Relaxed surfaces of Ti2SnC (P63/mmc)

Miller indices refer to the conventional cell with roughly a = 3.2 Å, c = 13.7 Å. A slab's termination, or an adsorbate's site, needn't be the most stable one. Unless it was free, the lattice is the bulk crystal's, which may come from another functional.

A (11-20) slab (12 C, 12 Sn and 24 Ti atoms), relaxed in r2SCAN:
48
Lattice="5.4793 0 0 0 13.7375 0 0 0 22.6086" pbc="T T F"
Sn 2.033 3.434 7.222
Sn 3.446 10.303 7.222
C 0 0 7.51
Ti 3.773 1.074 7.499
Ti 3.773 5.795 7.499
C 0 6.869 7.51
Ti 1.706 7.943 7.499
Ti 1.706 12.663 7.499
Sn 4.677 3.434 8.731
Sn 0.803 10.303 8.731
C 2.74 0 8.933
Ti 0.918 1.137 8.943
Ti 0.918 5.732 8.943
C 2.74 6.869 8.933
Ti 4.562 8.006 8.943
Ti 4.562 12.601 8.943
C 0 0 10.532
Ti 3.667 1.107 10.51
Sn 1.886 3.434 10.491
Ti 3.667 5.762 10.51
C 0 6.869 10.532
Ti 1.812 7.975 10.51
Sn 3.594 10.303 10.491
Ti 1.812 12.631 10.51
C 2.74 0 12.076
Ti 0.928 1.107 12.099
Sn 4.625 3.434 12.118
Ti 0.928 5.762 12.099
C 2.74 6.869 12.076
Ti 4.552 7.975 12.099
Sn 0.854 10.303 12.118
Ti 4.552 12.631 12.099
C 0 0 13.675
Ti 3.657 1.137 13.665
Ti 3.657 5.732 13.665
C 0 6.869 13.675
Ti 1.822 8.006 13.665
Ti 1.822 12.601 13.665
Sn 1.937 3.434 13.877
Sn 3.542 10.303 13.877
C 2.74 0 15.099
Ti 1.033 1.074 15.11
Ti 1.033 5.795 15.11
C 2.74 6.869 15.099
Ti 4.446 7.943 15.11
Ti 4.446 12.663 15.11
Sn 4.773 3.434 15.387
Sn 0.706 10.303 15.387

A (11-20) slab with F added as an adsorbate (24 C, 1 F, 24 Sn and 48 Ti atoms), relaxed in r2SCAN with the first 48 atoms held:
97
Lattice="10.9585 0 0 0 13.7375 0 0 0 22.6086" pbc="T T F"
Sn 2.033 3.434 5.972
Sn 7.512 3.434 5.972
Sn 3.446 10.303 5.972
Sn 8.925 10.303 5.972
Ti 3.773 1.074 6.249
Ti 9.252 1.074 6.249
Ti 3.773 5.795 6.249
Ti 9.252 5.795 6.249
Ti 1.706 7.943 6.249
Ti 7.185 7.943 6.249
Ti 1.706 12.663 6.249
Ti 7.185 12.663 6.249
C 0 0 6.26
C 5.479 0 6.26
C 0 6.869 6.26
C 5.479 6.869 6.26
Sn 4.677 3.434 7.481
Sn 10.156 3.434 7.481
Sn 0.803 10.303 7.481
Sn 6.282 10.303 7.481
C 2.74 0 7.683
C 8.219 0 7.683
Ti 0.918 1.137 7.693
Ti 6.397 1.137 7.693
Ti 0.918 5.732 7.693
Ti 6.397 5.732 7.693
C 2.74 6.869 7.683
C 8.219 6.869 7.683
Ti 4.562 8.006 7.693
Ti 10.041 8.006 7.693
Ti 4.562 12.601 7.693
Ti 10.041 12.601 7.693
Sn 1.886 3.434 9.241
Sn 7.365 3.434 9.241
Sn 3.594 10.303 9.241
Sn 9.073 10.303 9.241
C 0 0 9.282
C 5.479 0 9.282
Ti 3.667 1.107 9.26
Ti 9.147 1.107 9.26
Ti 3.667 5.762 9.26
Ti 9.147 5.762 9.26
C 0 6.869 9.282
C 5.479 6.869 9.282
Ti 1.812 7.975 9.26
Ti 7.291 7.975 9.26
Ti 1.812 12.631 9.26
Ti 7.291 12.631 9.26
C 2.742 0.006 10.825
Ti 0.926 1.11 10.85
Ti 6.408 1.103 10.848
Ti 6.403 5.764 10.847
C 2.74 6.863 10.827
C 8.218 6.875 10.827
Ti 4.555 7.973 10.847
Ti 4.551 12.634 10.848
Ti 10.033 12.628 10.85
C 8.217 13.731 10.825
Sn 4.622 3.434 10.87
Sn 10.109 3.429 10.865
Ti 0.924 5.759 10.86
Ti 10.035 7.978 10.86
Sn 0.85 10.308 10.865
Sn 6.337 10.304 10.87
C 0 0 12.423
C 5.479 0 12.425
Ti 3.658 1.143 12.421
Ti 9.132 1.13 12.407
Ti 3.657 5.731 12.422
Ti 9.123 5.73 12.392
C 0 6.869 12.439
C 5.479 6.869 12.432
Ti 1.835 8.007 12.392
Ti 7.301 8.006 12.422
Ti 1.827 12.607 12.407
Ti 7.3 12.594 12.421
Sn 7.401 3.429 12.607
Sn 3.557 10.308 12.607
Sn 1.939 3.466 12.672
Sn 9.019 10.271 12.672
C 2.739 0.002 13.849
C 2.735 6.874 13.834
C 8.223 6.863 13.834
C 8.22 13.736 13.849
Ti 1.038 1.076 13.855
Ti 6.513 1.074 13.86
Ti 6.519 5.785 13.855
Ti 4.439 7.953 13.855
Ti 4.446 12.664 13.859
Ti 9.921 12.661 13.855
Ti 0.98 5.869 13.96
Ti 9.978 7.868 13.96
Sn 4.78 3.434 14.146
Sn 10.217 3.421 14.083
Sn 0.741 10.316 14.083
Sn 6.178 10.303 14.146
F 0 6.868 15.357
